Relaxed structures: amorphous Ge30Sb28Te29S13

A learned potential made each cell by melting and quenching, and DFT then relaxed it at 0 K.

A cell of the glass, with its volume free (30 Ge, 13 S, 28 Sb and 29 Te atoms), relaxed in r2SCAN+rVV10:
100
Lattice="14.4203 0 0 0 14.4203 0 0 0 14.4203" pbc="T T T"
Sb 13.619 0.059 0.042
S 0.977 11.513 0.029
S 6.403 2.807 0.112
Sb 10.816 3.787 0.2
Sb 8.732 13.961 0.409
Ge 13.209 2.668 0.527
Sb 12.757 7.12 0.555
Te 7.479 10.271 0.613
Ge 3.015 10.545 0.699
Ge 6.488 4.975 0.811
Ge 3.968 7.669 0.905
Ge 12.324 9.559 1.67
Te 11.178 13.28 1.657
Te 4.055 5.067 1.867
Te 1.469 7.948 1.932
Te 2.048 1.023 2.333
Sb 8.418 6.143 2.332
Sb 5.637 0.254 2.665
Ge 14.387 12.531 2.745
Sb 14.308 3.423 2.825
Te 8.218 1.49 2.887
Ge 10.145 4.018 2.876
Te 5.365 8.582 3.053
Te 10.204 9.112 3.108
Te 2.664 12.045 3.066
Ge 8.135 11.718 3.278
Te 12.36 5.492 3.376
S 13.664 10.261 3.496
S 6.072 12.602 3.918
Ge 2.224 7.865 4.419
Ge 13.194 1.652 4.595
Sb 5.026 2.019 4.9
Te 6.856 5.37 4.868
Ge 2.904 10.204 4.892
Sb 11.727 11.047 4.901
Ge 7.451 9.856 5.04
Sb 2.529 0.515 5.09
Ge 4.434 6.799 5.06
Sb 9.177 0.182 5.196
Te 13.711 13.493 5.206
Sb 10.85 2.466 5.674
S 0.424 7.379 5.704
S 10.215 7.084 5.851
Ge 5.145 10.421 5.892
Ge 7.966 7.516 6.08
Te 0.706 2.343 6.292
S 1.505 10.919 6.554
Te 3.698 4.648 6.657
Sb 6.659 0.672 6.878
Ge 0.154 9.198 6.983
S 12.442 9.888 6.967
Te 4.628 8.25 7.304
Sb 8.474 3.865 7.519
Te 8.624 10.353 7.514
Ge 10.197 5.92 7.775
Te 4.847 12.335 7.763
Sb 11.957 1.171 8.053
Sb 1.288 5.063 8.099
Te 10.829 13.002 8.241
Te 12.308 4.537 8.547
Ge 7.389 7.891 8.597
S 3.49 1.665 8.696
Ge 5.689 2.267 8.981
S 0.178 8.636 9.137
Ge 7.073 11.767 9.128
Sb 6.39 4.974 9.233
Te 0.834 13.611 9.204
Sb 10.217 2.813 9.629
Sb 2.199 7.285 9.698
Te 10.038 7.693 9.718
Ge 2.212 3.189 9.845
Sb 3.682 10.386 9.781
Sb 8.617 13.96 9.81
Ge 0.718 1.383 10.753
Sb 6.284 9.819 10.849
Te 13.667 11.981 10.818
S 12.986 1.736 11.143
Sb 3.337 12.938 11.227
Te 6.036 0.977 11.316
Ge 7.817 4.948 11.55
Te 3.773 4.43 11.584
S 9.579 10.602 11.691
Sb 10.44 5.67 11.833
Ge 12.125 14.188 12.133
Te 13.224 8.362 12.35
S 2.706 9.474 12.332
Ge 1.424 11.395 12.285
Ge 8.84 12.701 12.26
Sb 1.374 7.305 12.491
Ge 7.576 2.691 12.586
Ge 6.65 11.58 12.867
Te 1.753 0.607 13.026
Te 6.323 6.504 13.074
Sb 9.923 1.528 13.172
Te 0.363 4.269 13.548
Ge 9.877 9.987 13.877
Te 4.574 12.763 13.893
Sb 2.931 3.196 14.116
Sb 9.944 7.266 14.207
Ge 12.006 11.322 14.313

A cell of the glass, with its volume free (30 Ge, 13 S, 28 Sb and 29 Te atoms), relaxed in r2SCAN+rVV10:
100
Lattice="14.5068 0 0 0 14.5068 0 0 0 14.5068" pbc="T T T"
S 12.652 2.548 0.118
Te 1.381 1.025 0.372
S 6.486 5.853 0.405
Te 2.917 5.989 0.378
Ge 7.727 3.676 0.457
Ge 0.775 10.819 1.03
S 9.581 1.362 1.221
Ge 5.876 13.178 1.239
Ge 8.037 7.264 1.266
Te 5.001 9.586 1.4
Te 8.464 12.227 1.745
Ge 13.161 11.803 1.768
Sb 0.776 8.298 1.88
S 6.112 2.976 2.024
Te 9.553 5.318 2.114
S 2.249 12.242 2.061
S 0.249 4.583 2.31
S 11.673 10.266 2.423
Ge 0.363 1.047 2.803
Sb 3.514 4.61 2.839
Ge 6.537 8.155 2.942
Te 6.045 0.738 3.086
Sb 13.093 3.033 3.301
Ge 13.816 13.426 3.474
Ge 8.952 14.424 3.53
S 12.087 6.917 3.708
Sb 2.837 8.732 3.833
Sb 13.302 9.039 3.901
Ge 5.563 6.092 3.982
Ge 2.537 11.39 4.101
Ge 7.887 4.913 4.167
Te 2.388 1.288 4.424
Te 8.16 9.461 4.506
Te 9.397 2.735 4.558
Te 11.77 14.487 4.588
Te 4.846 12.305 4.801
Sb 2.197 5.039 5.448
Te 0.476 12.241 5.566
Ge 11.426 6.791 5.847
Sb 14.351 3.477 5.938
Te 1.141 7.647 5.883
Ge 9.042 6.099 6.056
Te 8.757 12.93 6.099
Te 5.719 3.069 6.227
Sb 5.018 7.157 6.396
Ge 0.857 0.482 6.511
Ge 7.551 7.997 6.587
Ge 11.359 12.235 6.686
Ge 8.231 2.574 6.836
Sb 11.345 9.274 6.791
Ge 4.818 10.639 7.05
Ge 12.895 5.357 7.234
Sb 5.583 14.408 7.27
Ge 2.994 0.222 7.87
Te 11.646 1.41 7.935
S 9.005 4.541 7.9
S 2.659 10.79 7.914
Sb 8.974 0.392 8.223
Sb 5.581 5.023 8.301
Sb 13.781 9.62 8.318
S 5.872 12.195 8.472
Ge 11.27 3.968 8.577
Sb 7.962 9.625 8.663
Sb 2.845 4.259 8.767
Sb 14.482 6.862 8.876
Ge 2.595 12.684 9.141
Sb 10.17 7.904 9.18
Te 10.774 12.204 9.524
Sb 6.092 1.41 9.749
Te 5.746 8.207 9.736
Te 0.127 12.947 9.881
Sb 3.223 1.722 10.091
Ge 11.769 9.86 10.076
Te 14.074 3.022 10.699
S 12.819 6.579 10.719
Ge 4.37 12.34 10.844
Ge 12.937 0.537 10.926
Te 2.601 5.684 11.23
Sb 11.478 3.996 11.271
Sb 6.678 13.608 11.366
Te 10.147 1.505 11.771
Sb 4.566 9.868 11.8
Te 6.251 3.968 11.941
Te 9.02 6.931 12.18
Te 1.399 8.745 12.166
S 12.13 9.803 12.322
Ge 13.422 7.942 12.4
Sb 6.207 6.755 12.457
Sb 0.646 11.411 12.903
Sb 3.625 3.773 13.025
Te 3.236 12.464 13.292
Ge 13.58 0.704 13.522
Te 6.3 0.568 13.753
Sb 6.636 10.592 13.781
Ge 10.277 2.984 14.123
Sb 9.119 9.02 14.083
Te 12.039 13.145 14.332
Ge 9.122 14.106 14.292
Sb 0.05 4.332 14.374
Te 12.682 6.598 14.476

A cell of the glass, with its volume free (30 Ge, 13 S, 28 Sb and 29 Te atoms), relaxed in r2SCAN+rVV10:
100
Lattice="14.3664 0 0 0 14.3664 0 0 0 14.3664" pbc="T T T"
Te 13.512 0.599 0.096
Ge 9.62 0.895 0.069
Sb 11.668 9.589 0.216
Sb 12.535 5.374 0.404
Ge 0.695 10.216 0.361
Ge 4.381 9.666 0.475
Te 5.932 7.552 0.802
S 4.424 1.491 0.854
Sb 5.137 3.921 1.057
S 1.94 6.429 1.103
Ge 0.838 2.756 1.334
S 13.292 11.075 1.464
Te 5.539 11.795 1.53
Te 9.69 2.974 1.641
Sb 9.978 13.122 1.687
Ge 2.683 4.463 2.064
Sb 2.327 9.064 2.157
Ge 2.86 13.907 2.243
Sb 9.495 6.682 2.316
Te 9.467 9.621 2.379
Sb 12.639 13.955 2.633
Sb 13.245 4.149 3.022
S 1.162 0.996 3.169
Ge 11.569 2.033 3.253
Te 6.632 3.651 3.575
Sb 5.349 7.974 3.621
Te 1.928 11.523 3.652
Te 8.299 14.314 3.712
Te 13.036 8.226 3.866
Sb 6.347 10.675 3.996
Ge 11.508 6.022 4.109
Sb 7.548 6.225 4.415
Ge 11.122 10.051 4.499
Te 4.446 14.301 4.485
Te 3.273 4.684 4.62
Ge 1.015 6.012 4.957
Ge 10.055 1.287 5.141
Ge 2.193 1.479 5.238
Ge 4.056 11.664 5.378
Sb 12.922 12.155 5.426
S 2.002 8.109 5.708
Ge 14.354 9.339 6.08
Te 9.504 8.497 6.163
Ge 10.944 13.627 6.403
Sb 9.064 3.561 6.528
Te 13.028 3.122 6.581
Te 8.721 12.208 6.553
Te 0.745 13.825 6.738
Sb 6.175 3.817 6.775
Sb 10.842 6.033 6.772
Sb 6.438 0.975 7.036
Te 5.377 8.048 7.07
Sb 0.304 5.218 7.463
Ge 2.888 8.614 7.823
S 2.96 2.95 7.974
S 2.449 10.821 8.01
Te 13.314 7.718 8.103
Ge 13.839 1.213 8.266
Ge 9.231 10.263 8.303
Sb 4.022 0.77 8.719
Te 12.988 10.881 8.92
Te 11.577 14.333 8.864
Te 5.625 12.285 9.144
Sb 6.699 9.443 9.202
Sb 9.899 2.678 9.251
Ge 7.696 1.128 9.409
Te 8.561 7.062 9.612
Te 5.753 4.438 9.707
Sb 1.931 4.287 9.774
Sb 1.59 7.772 10.091
Sb 1.136 10.65 10.269
Sb 8.142 13.017 10.287
Ge 8.279 4.549 10.446
Ge 10.817 10.379 10.454
Sb 14.263 2.403 10.697
Sb 5.598 1.857 10.949
Te 12.033 5.472 10.88
Ge 10.727 7.825 11.069
Ge 3.852 12.183 11.239
Te 4.166 7.702 11.4
Sb 1.991 0.57 11.64
Te 10.923 1.642 12.205
S 7.004 10.027 12.295
Ge 4.666 10.079 12.394
Ge 7.49 7.592 12.534
Sb 0.024 13.015 12.579
Te 3.508 4.101 12.687
Te 14.004 8.927 12.713
S 4.967 13.553 12.712
Ge 7.217 13.224 12.84
Ge 10.898 4.195 12.943
Te 8.26 4.519 13.07
S 9.751 7.879 13.135
Te 10.692 11.795 13.073
Ge 1.537 5.988 13.206
S 0.002 4.174 13.62
S 7.471 0.871 13.836
S 1.834 11.997 13.93
Ge 2.539 1.967 13.983
Ge 7.983 11.249 14.222

A cell of the glass, with its volume free (30 Ge, 13 S, 28 Sb and 29 Te atoms), relaxed in r2SCAN+rVV10:
100
Lattice="14.4108 0 0 0 14.4108 0 0 0 14.4108" pbc="T T T"
Ge 2.327 7.72 0.045
Te 11.404 11.989 0.018
Sb 1.792 11.557 0.093
Ge 6.46 2.5 0.252
Sb 13.96 3.645 0.755
Ge 5.05 6.45 0.759
S 2.35 13.834 0.806
Ge 12.475 7.037 1.11
Ge 6.086 0.221 1.299
Sb 4.229 10.486 1.39
Ge 8.681 11.149 1.837
Te 3.272 2.524 1.892
Sb 10.457 1.11 2.03
Sb 13.358 1.131 2.005
Ge 4.155 13.172 2.021
Sb 0.279 10.172 2.104
Sb 5.591 4.167 2.197
Sb 10.675 8.695 2.324
Te 2.003 6.282 2.36
Te 10.44 4.511 2.837
Sb 13.696 5.431 2.989
Te 5.852 7.714 3.038
S 7.055 0.784 3.283
S 6.901 11.454 3.401
Sb 10.42 12.978 3.404
Sb 13.741 12.26 3.813
Sb 2.619 9.944 3.912
Ge 8.038 4.581 4.161
Ge 10.814 6.789 4.223
Ge 12.01 10.196 4.218
Ge 7.92 13.273 4.213
Te 2.88 14.028 4.223
Sb 3.518 7.28 4.649
Ge 1.266 3.883 4.807
S 13.677 8.75 5.125
Te 3.912 3.743 5.647
Te 8.581 6.817 5.603
Ge 0.68 10.805 5.702
Te 4.869 10.781 5.995
Te 8.339 2.496 6.081
S 1.03 5.749 6.215
Te 10.124 10.583 6.16
Te 11.722 14.349 6.185
Sb 5.281 0.95 6.307
Te 11.931 3.844 6.306
Ge 2.822 12.427 6.341
Te 0.845 1.811 6.596
Sb 12.082 7.512 6.615
Te 7.466 13.248 6.861
S 5.551 6.846 7.041
Ge 13.643 5.527 7.687
S 2.472 8.843 7.67
Ge 11.586 12.154 7.664
Sb 9.453 4.541 7.751
Ge 13.83 11.063 7.834
S 3.873 13.855 7.898
Ge 9.261 0.591 8.031
Ge 2.493 4.176 7.984
Sb 12.821 1.828 8.176
Ge 6.478 8.395 8.571
Ge 5.625 2.037 8.743
Ge 4.741 5.532 8.688
Sb 4.314 10.158 8.735
Ge 2.066 0.636 9.001
S 6.565 4.076 8.994
S 0.971 12.207 8.956
Te 13.15 8.932 9.213
S 3.532 2.454 9.548
Sb 1.347 7.747 9.545
Sb 10.562 12.942 10.141
Te 7.259 0.55 10.207
Te 10.437 3.126 10.151
Te 7.794 10.979 10.152
S 12.763 14.17 10.473
Te 5.437 7.128 10.828
Te 0.037 2.926 10.878
Te 9.783 7.268 10.907
Sb 0.541 12.029 11.406
Ge 7.985 3.141 11.482
Te 2.256 9.559 11.528
Te 2.706 13.946 11.574
Ge 7.676 5.83 11.699
Sb 11.571 10.777 11.89
Sb 6.091 12.477 11.853
Ge 12.25 1.467 12.037
Sb 13.723 5.983 12.002
Ge 9.156 9.566 11.998
Te 5.071 3.01 12.526
Te 2.093 5.533 12.71
Ge 1.196 1.468 12.761
Te 5.507 9.922 13.141
Sb 10.004 0.123 13.736
S 8.575 2.64 13.816
Ge 2.776 3.104 13.801
Te 13.91 8.362 13.757
Sb 11.727 4.974 13.9
Sb 13.748 14.29 13.87
Ge 7.911 9.371 14.248
Te 7.698 6.63 14.28
Sb 7.694 12.968 14.314

A cell of the glass, with its volume free (30 Ge, 13 S, 28 Sb and 29 Te atoms), relaxed in r2SCAN+rVV10:
100
Lattice="14.3112 0 0 0 14.3112 0 0 0 14.3112" pbc="T T T"
Ge 3.493 1.305 0.059
Te 8.721 13.842 0.086
Ge 5.585 4.475 0.188
Sb 14.246 7.766 0.212
Sb 12.675 14.213 0.379
Te 7.736 5.956 0.788
Ge 8.139 1.984 0.939
Ge 3.487 5.528 1.044
Te 4.61 13.252 0.992
Ge 9.963 9.121 1.174
Te 11.53 4.127 1.291
S 5.982 2.558 1.409
Ge 4.263 7.849 1.41
Te 2.127 9.359 1.473
Ge 0.669 13.227 1.496
Te 7.373 10.269 1.686
Sb 0.318 2.778 1.845
S 1.938 0.802 1.97
Sb 12.283 10.338 1.991
Ge 10.027 2.355 2.499
Ge 2.394 4.213 2.851
S 13.849 6.391 3.029
Sb 11.646 0.288 3.113
Te 7.302 0.007 3.416
Te 10.081 7.762 3.529
Sb 7.62 6.204 3.672
Sb 5.645 8.465 3.677
Sb 9.598 12.676 3.942
Sb 11.892 4.96 4.017
Sb 14.072 12.594 3.989
Ge 13.291 8.339 4.2
Ge 3.809 0.123 4.278
Ge 3.737 2.697 4.341
Te 3.603 11.164 4.331
S 9.456 3.403 4.37
Sb 13.72 2.728 4.637
S 5.709 3.809 4.748
Sb 1.104 5.1 5.048
Te 3.553 7.127 5.152
Sb 1.052 10.345 5.329
Te 1.42 0.118 5.504
Sb 7.558 1.826 5.611
Te 6.903 9.992 6.145
Te 11.665 10.609 6.052
S 2.731 3.401 6.306
Ge 10.362 8.216 6.389
Te 12.76 6.972 6.509
Sb 9.305 13.814 6.612
Te 5.313 0.155 6.693
Ge 4.789 4.771 6.789
Te 7.727 5.854 6.947
Ge 4.464 11.077 6.946
Te 12.048 14.278 6.887
Ge 3.588 8.665 7.338
Sb 0.686 12.087 7.811
Te 11.478 3.898 7.931
Ge 14.205 4.066 7.95
Ge 5.223 2.438 8.101
Ge 7.025 8.147 8.058
S 1.608 7.921 8.306
Sb 8.964 11.414 8.391
Sb 12.884 10.265 8.62
Ge 12.274 1.606 8.948
S 0.178 1.964 8.944
S 4.976 7.774 8.884
Te 7.763 2.466 9.165
Ge 8.801 5.042 9.409
Te 10.583 7.759 9.466
Te 6.615 12.551 9.531
S 3.605 1.951 9.624
Te 2.603 11.251 9.771
Sb 11.269 12.261 9.976
Ge 8.26 8.942 10.11
Sb 3.422 4.723 10.368
Te 14.131 5.666 10.351
Ge 1.745 8.836 10.379
Ge 4.163 14.298 10.786
Sb 11.464 4.802 11.177
Te 7.411 6.386 11.366
Sb 11.923 0.705 11.489
Sb 8.947 0.764 11.525
Ge 11.672 8.681 11.734
Sb 5.871 3.926 11.837
Te 3.378 7.208 11.869
Ge 7.046 11.362 11.867
Sb 1.165 3.768 11.967
Ge 14.136 9.046 12.078
S 5.688 0.991 12.296
Te 1.848 0.204 12.39
Te 4.635 10.408 12.37
Sb 10.3 10.886 12.369
S 12.468 2.979 12.481
S 14.135 11.316 12.51
Te 8.89 3.172 12.99
Ge 6.33 13.33 13.296
Te 11.313 6.709 13.446
Ge 1.768 5.911 13.571
Sb 2.267 12.005 13.874
Sb 6.218 8.612 13.991
Ge 12.326 11.61 13.986

A cell of the glass, with its volume free (30 Ge, 13 S, 28 Sb and 29 Te atoms), relaxed in r2SCAN+rVV10:
100
Lattice="14.5584 0 0 0 14.5584 0 0 0 14.5584" pbc="T T T"
Ge 9.306 10.516 0.099
Ge 7.869 14.48 0.246
S 9.034 3.088 0.504
Sb 6.519 3.895 0.709
S 10.174 14.373 0.819
Te 4.026 8.588 1.127
Sb 0.558 13.662 1.133
Sb 2.508 11.095 1.154
Te 12.75 9.227 1.425
Ge 7.463 6.328 1.494
Te 10.108 6.511 1.521
Ge 2.646 0.669 1.634
Sb 11.29 11.748 1.574
S 7.761 10.218 1.815
Te 12.431 2.727 2.037
Te 1.821 3.047 2.231
Ge 9.852 1.774 2.319
Sb 1.348 7.352 2.557
Ge 7.366 13.976 2.654
Sb 0.362 10.083 2.933
S 5.416 12.693 3.014
Sb 9.364 8.981 3.391
Ge 4.147 0.01 3.474
Te 6.18 1.641 3.64
Sb 5.307 9.214 3.558
Ge 9.459 12.673 3.566
Ge 10.87 5.259 3.897
Ge 14.442 2.372 4.031
Te 14.059 5.705 3.965
Sb 7.191 7.159 4.037
Te 0.175 14.096 4.039
S 8.84 4.071 4.293
Te 4.382 4.944 4.368
Sb 3.211 7.489 4.758
Te 10.934 14.415 4.999
Te 2.702 11.346 5.439
Ge 5.689 11.624 5.423
Te 8.688 11.05 5.502
Sb 2.77 14.261 5.745
Ge 3.375 2.806 5.788
Te 10.597 7.234 5.822
Sb 8.599 0.709 6.305
Ge 9.503 3.209 6.253
Te 12.143 3.262 6.435
Ge 6.41 5.032 6.408
S 5.418 13.842 6.449
Sb 13.208 6.538 6.543
Te 14.514 9.09 6.499
Te 1.359 4.053 6.995
Sb 11.595 11.789 7.144
Sb 2.53 7.717 7.624
Te 5.334 2.805 7.708
Ge 3.342 10.315 7.83
S 8.795 4.608 7.93
Te 5.52 6.949 8.149
Te 5.923 10.466 8.318
Ge 10.234 0.499 8.427
S 11.35 9.73 8.62
S 9.768 12.706 8.613
Te 13.694 13.256 8.582
Sb 6.148 13.28 8.738
Sb 12.223 2.797 9.256
Sb 1.536 2.822 9.539
Sb 13.801 8.776 9.514
S 8.409 1.484 9.735
Ge 9.618 3.439 9.681
Ge 2.466 11.617 9.742
Ge 4.039 3.807 9.799
Ge 0.05 11.305 10.043
Sb 3.609 14.039 9.976
Sb 12.549 5.555 10.14
Ge 0.554 5.067 10.493
Ge 4.521 6.202 10.56
Sb 1.83 7.419 10.726
Ge 10.734 10.42 10.746
Ge 10.921 12.995 10.811
Te 8.414 9.351 11.076
S 4.977 2.503 11.401
S 8.595 13.33 11.597
Te 9.368 5.113 11.687
Te 3.583 10.209 11.69
Ge 8.408 1.142 12.186
Te 12.432 8.956 12.182
S 10.752 1.597 12.313
Te 1.213 14.037 12.508
Te 13.647 4.487 12.593
Sb 13.944 11.551 12.621
Sb 6.388 5.314 12.706
Ge 3.14 2.757 12.836
Sb 3.942 13.153 12.77
Ge 9.428 8.275 13.33
Ge 1.542 10.156 13.394
Sb 7.48 12.144 13.522
Ge 11.654 14.297 13.493
Ge 10.803 3.672 13.619
Te 1.21 7.603 13.579
Sb 6.802 7.91 13.988
Te 3.874 5.057 14.224
Te 4.557 1.015 14.421
Sb 13.728 1.335 14.452
